Relaxed crystal structures

W18C18H (P-6m2), no spin, relaxed in r2SCAN:
{"group": "P-6m2", "cell": {"a": 8.763, "c": 5.671}, "sites": [["H", "1a", 0, 0, 0], ["W", "3j", 0.1148, 0.8852, 0], ["W", "3j", 0.4445, 0.5555, 0], ["W", "3j", 0.7775, 0.2225, 0], ["W", "3k", 0.1111, 0.8889, 0.5], ["W", "3k", 0.4447, 0.5553, 0.5], ["W", "3k", 0.7775, 0.2225, 0.5], ["C", "6n", 0.2225, 0.7775, 0.2506], ["C", "6n", 0.5557, 0.4443, 0.2499], ["C", "6n", 0.8875, 0.1125, 0.2513]]}

TiTa2B6 (P6/mmm), relaxed in r2SCAN:
{"group": "P6/mmm", "cell": {"a": 5.323, "c": 3.268}, "sites": [["Ti", "1a", 0, 0, 0], ["Ta", "2c", "1/3", "2/3", 0], ["B", "6k", 0.3307, 0, 0.5]]}

Ti12Ta6B36H (Cm), no spin, relaxed in r2SCAN:
{"group": "Cm", "cell": {"a": 15.874, "b": 9.163, "c": 6.498, "beta": 90.01}, "sites": [["Ti", "4b", 0, 0.1666, 0], ["Ti", "4b", 0.0001, 0.1667, 0.4999], ["Ti", "4b", 0.1654, 0.3295, 0.4994], ["Ti", "4b", 0.1664, 0.3327, 0.9993], ["Ti", "4b", 0.3333, 0.1667, 0.0002], ["Ti", "4b", 0.3333, 0.1668, 0.5001], ["Ta", "2a", 0.1666, 0, 0.4999], ["Ta", "2a", 0.1666, 0, 1], ["Ta", "2a", 0.4998, 0, 0.0004], ["Ta", "2a", 0.5, 0, 0.5001], ["Ta", "2a", 0.8339, 0, 0.9993], ["Ta", "2a", 0.8355, 0, 0.4994], ["B", "2a", 0.0548, 0, 0.2493], ["B", "2a", 0.0548, 0, 0.7501], ["B", "2a", 0.2785, 0, 0.2501], ["B", "2a", 0.2785, 0, 0.75], ["B", "2a", 0.388, 0, 0.2505], ["B", "2a", 0.3881, 0, 0.7498], ["B", "2a", 0.6104, 0, 0.7545], ["B", "2a", 0.6116, 0, 0.249], ["B", "2a", 0.7213, 0, 0.2416], ["B", "2a", 0.7211, 0, 0.7557], ["B", "2a", 0.9454, 0, 0.2493], ["B", "2a", 0.9455, 0, 0.7502], ["B", "4b", 0.0557, 0.332, 0.2495], ["B", "4b", 0.0556, 0.3319, 0.7504], ["B", "4b", 0.1106, 0.1675, 0.2491], ["B", "4b", 0.1105, 0.1674, 0.7505], ["B", "4b", 0.2226, 0.1674, 0.2496], ["B", "4b", 0.2226, 0.1672, 0.7504], ["B", "4b", 0.2774, 0.332, 0.2494], ["B", "4b", 0.278, 0.3303, 0.7534], ["B", "4b", 0.3894, 0.332, 0.2495], ["B", "4b", 0.3896, 0.3318, 0.7504], ["B", "4b", 0.444, 0.1678, 0.2502], ["B", "4b", 0.444, 0.1677, 0.7502], ["H", "2a", 0.7189, 0, 0.5359]]}

Ta2VB6 (P6/mmm), relaxed in PBEsol:
{"group": "P6/mmm", "cell": {"a": 5.289, "c": 3.209}, "sites": [["V", "1a", 0, 0, 0], ["Ta", "2c", "1/3", "2/3", 0], ["B", "6k", 0.3292, 0, 0.5]]}

Ta2NbB6 (P6/mmm), relaxed in PBEsol:
{"group": "P6/mmm", "cell": {"a": 5.353, "c": 3.283}, "sites": [["Nb", "1a", 0, 0, 0], ["Ta", "2c", "1/3", "2/3", 0], ["B", "6k", 0.3339, 0, 0.5]]}

Ta2NbB6 (P6/mmm), relaxed in r2SCAN:
{"group": "P6/mmm", "cell": {"a": 5.36, "c": 3.311}, "sites": [["Nb", "1a", 0, 0, 0], ["Ta", "2c", "1/3", "2/3", 0], ["B", "6k", 0.3341, 0, 0.5]]}

HfTa2B6 (P6/mmm), relaxed in PBEsol:
{"group": "P6/mmm", "cell": {"a": 5.37, "c": 3.326}, "sites": [["Hf", "1a", 0, 0, 0], ["Ta", "2c", "1/3", "2/3", 0], ["B", "6k", 0.3348, 0, 0.5]]}

Ta2AlB6 (P6/mmm), relaxed in r2SCAN:
{"group": "P6/mmm", "cell": {"a": 5.273, "c": 3.316}, "sites": [["Al", "1a", 0, 0, 0], ["Ta", "2c", "1/3", "2/3", 0], ["B", "6k", 0.3297, 0, 0.5]]}

Ta2AlB6 (P6/mmm), relaxed in r2SCAN:
{"group": "P6/mmm", "cell": {"a": 3.02, "c": 10.191}, "sites": [["Al", "1a", 0, 0, 0], ["Ta", "2e", 0, 0, 0.3359], ["B", "4h", "1/3", "2/3", 0.1598], ["B", "2d", "1/3", "2/3", 0.5]]}

Ta2NbB6 (R-3m), relaxed in r2SCAN:
{"group": "R-3m", "cell": {"a": 3.07, "c": 31.673}, "sites": [["Nb", "3a", 0, 0, 0], ["Ta", "6c", 0, 0, 0.1045], ["B", "6c", 0, 0, 0.3867], ["B", "6c", 0, 0, 0.2801], ["B", "6c", 0, 0, 0.1759]]}

TiTa2B6 (R-3m), relaxed in r2SCAN:
{"group": "R-3m", "cell": {"a": 3.041, "c": 31.432}, "sites": [["Ti", "3a", 0, 0, 0], ["Ta", "6c", 0, 0, 0.104], ["B", "6c", 0, 0, 0.3847], ["B", "6c", 0, 0, 0.2827], ["B", "6c", 0, 0, 0.1759]]}

Ta2NbB6 (P-3m1), relaxed in r2SCAN:
{"group": "P-3m1", "cell": {"a": 3.049, "c": 21.878}, "sites": [["Nb", "2c", 0, 0, 0.0768], ["Ta", "2d", "1/3", "2/3", 0.7426], ["Ta", "2d", "1/3", "2/3", 0.5899], ["B", "2c", 0, 0, 0.1806], ["B", "2d", "1/3", "2/3", 0.8456], ["B", "2d", "1/3", "2/3", 0.4867], ["B", "2c", 0, 0, 0.3347], ["B", "2d", "1/3", "2/3", 1.0006], ["B", "2d", "1/3", "2/3", 0.3329]]}
